Relaxed structures: P4/nmm BiOF(001) on Pm-3m BaSnO3(100)

5 cells of BiOF(001) on 4 of BaSnO3(100), with [2-10] along [010]; the film is strained by −1.1% and −1.1% in the plane and +1.6% along its normal. The learned potential PET-MAD placed the film on the substrate, for up to three pairs of terminations. DFT then relaxed up to 6 Å on each side of the interface, with the rest of the substrate held and the rest of the film rigid, and the same atoms of each slab alone.

The interface (20 Ba, 30 Bi, 30 F, 90 O and 20 Sn atoms), relaxed in r2SCAN+rVV10:
190
Lattice="8.2465 0 0 0 8.2465 0 0 0 51.2" pbc="T T F"
O 2.059 2.06 6.792
O 6.182 2.06 6.792
O 2.059 6.183 6.792
O 6.182 6.183 6.792
Ba 0.001 4.122 6.916
Ba 4.125 4.122 6.916
Ba 0.001 8.245 6.916
Ba 4.125 8.245 6.916
Sn 2.061 2.059 8.831
Sn 6.184 2.059 8.831
Sn 2.061 6.183 8.831
Sn 6.184 6.183 8.831
O 0 2.06 8.852
O 4.123 2.06 8.852
O 2.062 4.122 8.852
O 6.185 4.122 8.852
O 0 6.183 8.852
O 4.123 6.183 8.852
O 2.062 8.245 8.852
O 6.185 8.245 8.852
O 2.061 2.062 10.901
O 6.184 2.062 10.901
Ba 4.121 4.12 10.93
Ba 8.244 4.12 10.93
O 2.061 6.185 10.901
O 6.184 6.185 10.901
Ba 4.121 8.244 10.93
Ba 8.244 8.244 10.93
O 2.062 0 12.964
O 6.185 0 12.964
O 0 2.062 12.964
Sn 2.062 2.062 12.964
O 4.123 2.062 12.964
Sn 6.185 2.062 12.964
O 2.062 4.123 12.964
O 6.185 4.123 12.964
O 0 6.185 12.964
Sn 2.062 6.185 12.964
O 4.123 6.185 12.964
Sn 6.185 6.185 12.964
Ba 0 0 15.026
Ba 4.123 0 15.026
O 2.062 2.062 15.026
O 6.185 2.062 15.026
Ba 0 4.123 15.026
Ba 4.123 4.123 15.026
O 2.062 6.185 15.026
O 6.185 6.185 15.026
O 2.062 0 17.088
O 6.185 0 17.088
O 0 2.062 17.088
Sn 2.062 2.062 17.088
O 4.123 2.062 17.088
Sn 6.185 2.062 17.088
O 2.062 4.123 17.088
O 6.185 4.123 17.088
O 0 6.185 17.088
Sn 2.062 6.185 17.088
O 4.123 6.185 17.088
Sn 6.185 6.185 17.088
Ba 0 0 19.149
Ba 4.123 0 19.149
O 2.062 2.062 19.149
O 6.185 2.062 19.149
Ba 0 4.123 19.149
Ba 4.123 4.123 19.149
O 2.062 6.185 19.149
O 6.185 6.185 19.149
O 6.181 0.008 21.181
Sn 2.064 2.049 21.201
O 0.009 2.064 21.181
O 4.134 2.061 21.236
Sn 6.199 2.061 21.205
O 2.063 4.114 21.226
O 6.185 4.131 21.244
Sn 2.049 6.18 21.201
O 4.116 6.184 21.231
Sn 6.183 6.199 21.206
O 8.236 6.181 21.19
O 2.065 8.236 21.188
O 2.02 1.943 23.254
O 6.317 2.008 23.267
Ba 0.002 4.12 23.304
Ba 4.123 4.125 23.282
O 1.946 6.209 23.257
O 6.214 6.321 23.27
Ba 0.011 8.242 23.339
Ba 4.117 8.243 23.302
O 4.195 2.093 25.161
O 2.091 4.049 25.158
O 6.158 4.194 25.191
O 4.053 6.156 25.189
Sn 2.15 1.999 25.273
Sn 6.245 2.147 25.284
Sn 2.003 6.095 25.278
Sn 6.099 6.243 25.29
O 2.089 8.166 25.449
O 0.082 2.092 25.502
O 8.171 6.15 25.488
O 6.138 0.081 25.569
F 2.757 1.826 27.4
F 6.386 2.704 27.42
F 1.851 5.438 27.407
F 5.498 6.351 27.429
F 8.209 8.226 27.829
Bi 5.846 0.603 28.369
Bi 0.694 2.356 28.413
Bi 4.125 4.055 28.352
Bi 7.574 5.734 28.417
Bi 2.459 7.485 28.439
O 4.891 2.394 29.642
O 2.456 3.3 29.639
O 5.8 4.824 29.627
O 3.363 5.728 29.629
O 1.624 0.845 29.759
O 7.34 1.553 29.768
O 0.002 4.061 29.794
O 0.92 6.572 29.755
O 6.647 7.265 29.756
O 4.14 8.184 29.787
Bi 3.291 1.645 31.004
Bi 6.537 3.235 30.984
Bi 1.693 4.866 31.038
Bi 4.927 6.504 31.016
Bi 8.225 8.154 31.097
F 5.84 0.653 31.896
F 0.894 2.475 31.9
F 4.1 4.057 31.853
F 7.541 5.798 31.908
F 2.537 7.338 31.897
F 3.326 1.574 33.802
F 6.625 3.224 33.802
F 1.677 4.873 33.802
F 4.975 6.522 33.802
F 0.027 8.171 33.802
Bi 5.796 0.751 34.655
Bi 0.848 2.401 34.655
Bi 4.146 4.05 34.655
Bi 7.445 5.699 34.655
Bi 2.497 7.348 34.655
O 1.673 0.751 35.97
O 7.445 1.575 35.969
O 4.971 2.4 35.97
O 2.497 3.224 35.969
O 0.024 4.049 35.97
O 5.796 4.874 35.969
O 3.322 5.699 35.97
O 0.848 6.523 35.969
O 6.621 7.348 35.97
O 4.147 8.172 35.969
Bi 3.326 1.577 37.286
Bi 6.625 3.227 37.286
Bi 1.677 4.876 37.286
Bi 4.975 6.525 37.286
Bi 0.027 8.174 37.286
F 5.795 0.749 38.137
F 0.848 2.398 38.137
F 4.146 4.048 38.137
F 7.445 5.697 38.137
F 2.497 7.346 38.137
F 3.314 1.588 40.059
F 6.613 3.237 40.059
F 1.665 4.887 40.059
F 4.964 6.536 40.059
F 0.016 8.185 40.059
Bi 5.785 0.735 40.928
Bi 0.837 2.384 40.928
Bi 4.136 4.033 40.928
Bi 7.434 5.683 40.928
Bi 2.486 7.332 40.928
O 1.657 0.746 42.23
O 7.436 1.565 42.235
O 4.956 2.396 42.23
O 2.488 3.214 42.235
O 0.008 4.045 42.23
O 5.786 4.863 42.235
O 3.307 5.694 42.23
O 0.838 6.513 42.235
O 6.605 7.344 42.23
O 4.137 8.162 42.235
Bi 3.322 1.488 43.55
Bi 6.62 3.137 43.55
Bi 1.672 4.786 43.55
Bi 4.971 6.436 43.55
Bi 0.023 8.085 43.55
F 5.758 0.918 44.36
F 0.81 2.567 44.36
F 4.108 4.216 44.36
F 7.407 5.866 44.36
F 2.459 7.515 44.36

The strained slab of P4/nmm BiOF(001) alone (30 Bi, 30 F and 30 O atoms), relaxed in r2SCAN+rVV10:
90
Lattice="8.2465 0 0 0 8.2465 0 0 0 30.24" pbc="T T F"
F 8.219 0.129 6.751
F 3.414 1.68 6.777
F 6.713 3.066 6.779
F 1.913 4.939 6.755
F 4.856 6.56 6.775
Bi 5.83 0.774 7.549
Bi 0.827 2.307 7.553
Bi 4.106 3.995 7.553
Bi 7.455 5.665 7.613
Bi 2.596 7.27 7.555
O 0.873 6.499 8.845
O 1.697 0.731 8.871
O 7.466 1.556 8.9
O 5.001 2.383 8.895
O 2.522 3.211 8.883
O 0.048 4.032 8.857
O 5.826 4.86 8.863
O 3.353 5.682 8.895
O 6.651 7.332 8.85
O 4.172 8.162 8.884
Bi 3.335 1.548 10.176
Bi 6.632 3.208 10.19
Bi 1.689 4.842 10.18
Bi 5.009 6.509 10.182
Bi 0.062 8.141 10.181
F 5.851 0.729 11.039
F 0.883 2.401 11.034
F 4.212 4.074 11.039
F 7.488 5.697 11.021
F 2.498 7.338 11.035
F 3.368 1.56 12.964
F 6.666 3.21 12.964
F 1.718 4.859 12.964
F 5.017 6.508 12.964
F 0.069 8.158 12.964
Bi 5.837 0.737 13.816
Bi 0.889 2.387 13.816
Bi 4.188 4.036 13.816
Bi 7.487 5.685 13.816
Bi 2.539 7.335 13.816
O 1.714 0.737 15.131
O 7.487 1.561 15.131
O 5.013 2.386 15.131
O 2.539 3.211 15.131
O 0.065 4.036 15.131
O 5.838 4.86 15.131
O 3.364 5.685 15.131
O 0.89 6.509 15.131
O 6.662 7.334 15.131
O 4.188 8.159 15.131
Bi 3.368 1.563 16.447
Bi 6.666 3.213 16.447
Bi 1.718 4.862 16.447
Bi 5.017 6.511 16.447
Bi 0.069 8.161 16.447
F 5.837 0.735 17.299
F 0.889 2.384 17.299
F 4.188 4.034 17.299
F 7.486 5.683 17.299
F 2.538 7.332 17.299
F 3.356 1.574 19.221
F 6.655 3.224 19.221
F 1.707 4.873 19.221
F 5.005 6.522 19.221
F 0.057 8.172 19.221
Bi 5.827 0.721 20.09
Bi 0.879 2.37 20.09
Bi 4.177 4.019 20.09
Bi 7.476 5.669 20.09
Bi 2.528 7.318 20.09
O 1.699 0.733 21.391
O 7.477 1.551 21.396
O 4.997 2.382 21.391
O 2.529 3.2 21.396
O 0.05 4.031 21.391
O 5.828 4.849 21.396
O 3.348 5.681 21.391
O 0.88 6.499 21.396
O 6.647 7.33 21.391
O 4.179 8.148 21.396
Bi 3.363 1.474 22.711
Bi 6.662 3.123 22.711
Bi 1.714 4.773 22.711
Bi 5.013 6.422 22.711
Bi 0.065 8.071 22.711
F 5.799 0.904 23.522
F 0.851 2.553 23.522
F 4.15 4.203 23.522
F 7.449 5.852 23.522
F 2.501 7.501 23.522

The interface (20 Ba, 30 Bi, 30 F, 90 O and 20 Sn atoms), relaxed in r2SCAN+rVV10:
190
Lattice="8.2465 0 0 0 8.2465 0 0 0 51.2" pbc="T T F"
O 4.122 2.059 6.636
O 8.245 2.059 6.636
O 2.064 4.122 6.636
O 6.187 4.122 6.636
O 4.122 6.182 6.636
O 8.245 6.182 6.636
O 2.064 8.245 6.636
O 6.187 8.245 6.636
Sn 2.06 2.06 6.654
Sn 6.183 2.06 6.654
Sn 2.06 6.184 6.654
Sn 6.183 6.184 6.654
Ba 4.122 4.12 8.627
Ba 8.245 4.12 8.627
Ba 4.122 8.243 8.627
Ba 8.245 8.243 8.627
O 2.062 2.061 8.68
O 6.185 2.061 8.68
O 2.062 6.184 8.68
O 6.185 6.184 8.68
O 0.001 2.061 10.736
Sn 2.062 2.06 10.742
O 4.124 2.061 10.736
Sn 6.186 2.06 10.742
O 2.064 4.122 10.737
O 6.187 4.122 10.737
O 0.001 6.184 10.736
Sn 2.062 6.183 10.742
O 4.124 6.184 10.736
Sn 6.186 6.183 10.742
O 2.064 8.245 10.737
O 6.187 8.245 10.737
Ba 0 0 12.797
Ba 4.123 0 12.797
O 2.062 2.062 12.797
O 6.185 2.062 12.797
Ba 0 4.123 12.797
Ba 4.123 4.123 12.797
O 2.062 6.185 12.797
O 6.185 6.185 12.797
O 2.062 0 14.858
O 6.185 0 14.858
O 0 2.062 14.858
Sn 2.062 2.062 14.858
O 4.123 2.062 14.858
Sn 6.185 2.062 14.858
O 2.062 4.123 14.858
O 6.185 4.123 14.858
O 0 6.185 14.858
Sn 2.062 6.185 14.858
O 4.123 6.185 14.858
Sn 6.185 6.185 14.858
Ba 0 0 16.92
Ba 4.123 0 16.92
O 2.062 2.062 16.92
O 6.185 2.062 16.92
Ba 0 4.123 16.92
Ba 4.123 4.123 16.92
O 2.062 6.185 16.92
O 6.185 6.185 16.92
O 2.062 0 18.982
O 6.185 0 18.982
O 0 2.062 18.982
Sn 2.062 2.062 18.982
O 4.123 2.062 18.982
Sn 6.185 2.062 18.982
O 2.062 4.123 18.982
O 6.185 4.123 18.982
O 0 6.185 18.982
Sn 2.062 6.185 18.982
O 4.123 6.185 18.982
Sn 6.185 6.185 18.982
Ba 8.245 0.001 21.021
O 2.06 2.064 21.04
O 6.181 2.064 21.048
Ba 0.001 4.123 21.022
Ba 4.123 4.121 21.022
O 2.063 6.179 21.048
O 6.184 6.182 21.013
Ba 4.12 8.244 21.021
O 6.158 0.009 23.014
O 6.207 4.113 23.026
O 0.01 6.204 23.017
O 4.114 6.156 23.023
O 2.08 0.034 23.148
Sn 2.057 2.058 23.116
Sn 6.179 2.061 23.121
Sn 2.062 6.182 23.121
Sn 6.185 6.184 23.055
O 0.033 2.041 23.156
O 4.08 2.083 23.162
O 2.038 4.081 23.171
O 6.193 6.19 25.049
Ba 4.211 8.236 25.049
Ba 8.235 8.156 25.041
O 6.174 2.059 25.123
Ba 8.152 4.123 25.05
Ba 4.125 4.218 25.06
O 2.069 6.188 25.123
O 2.042 2.03 25.506
F 4.204 1.12 27.5
F 8.071 2.856 27.466
F 2.847 4.207 27.481
F 1.115 8.072 27.485
Bi 2.004 2.008 27.706
F 6.03 6.06 27.8
Bi 6.942 0.311 28.599
Bi 5.257 3.678 28.602
Bi 0.292 5.266 28.606
Bi 3.659 6.95 28.593
O 2.837 0.287 29.827
O 0.277 1.126 29.824
O 6.102 1.986 29.77
O 3.671 2.849 29.825
O 1.114 3.683 29.822
O 6.903 4.434 29.822
O 4.416 5.306 29.825
O 1.97 6.109 29.768
O 7.767 6.914 29.811
O 5.296 7.784 29.815
Bi 4.384 1.179 31.081
Bi 7.813 2.791 31.086
Bi 2.781 4.397 31.086
Bi 1.169 7.824 31.082
Bi 6.096 6.112 31.281
F 6.902 0.146 32.004
F 1.971 1.98 31.955
F 5.289 3.823 32.001
F 0.138 5.305 32.001
F 3.813 6.913 32.005
F 4.448 1.159 33.908
F 7.746 2.808 33.908
F 2.798 4.457 33.908
F 6.097 6.106 33.908
F 1.149 7.756 33.908
Bi 6.918 0.336 34.761
Bi 1.97 1.985 34.761
Bi 5.268 3.634 34.761
Bi 0.32 5.284 34.761
Bi 3.619 6.933 34.761
O 2.795 0.335 36.076
O 0.321 1.16 36.076
O 6.093 1.985 36.076
O 3.619 2.809 36.076
O 1.145 3.634 36.076
O 6.918 4.458 36.076
O 4.444 5.283 36.076
O 1.97 6.107 36.076
O 7.742 6.933 36.076
O 5.268 7.757 36.076
Bi 4.448 1.162 37.392
Bi 7.746 2.811 37.392
Bi 2.798 4.46 37.392
Bi 6.097 6.11 37.392
Bi 1.149 7.759 37.392
F 6.917 0.333 38.243
F 1.969 1.983 38.243
F 5.268 3.632 38.243
F 0.32 5.281 38.243
F 3.619 6.931 38.243
F 4.436 1.173 40.165
F 7.735 2.822 40.165
F 2.787 4.471 40.165
F 6.085 6.12 40.165
F 1.137 7.77 40.165
Bi 6.907 0.319 41.034
Bi 1.959 1.968 41.034
Bi 5.257 3.618 41.034
Bi 0.309 5.267 41.034
Bi 3.608 6.916 41.034
O 2.779 0.331 42.336
O 0.311 1.149 42.341
O 6.077 1.98 42.336
O 3.609 2.798 42.341
O 1.129 3.63 42.336
O 6.908 4.448 42.341
O 4.428 5.279 42.336
O 1.96 6.097 42.341
O 7.727 6.928 42.336
O 5.259 7.746 42.341
Bi 4.443 1.072 43.656
Bi 7.742 2.721 43.656
Bi 2.794 4.371 43.656
Bi 6.093 6.02 43.656
Bi 1.145 7.67 43.656
F 6.879 0.502 44.467
F 1.931 2.151 44.467
F 5.23 3.801 44.467
F 0.282 5.45 44.467
F 3.581 7.099 44.467
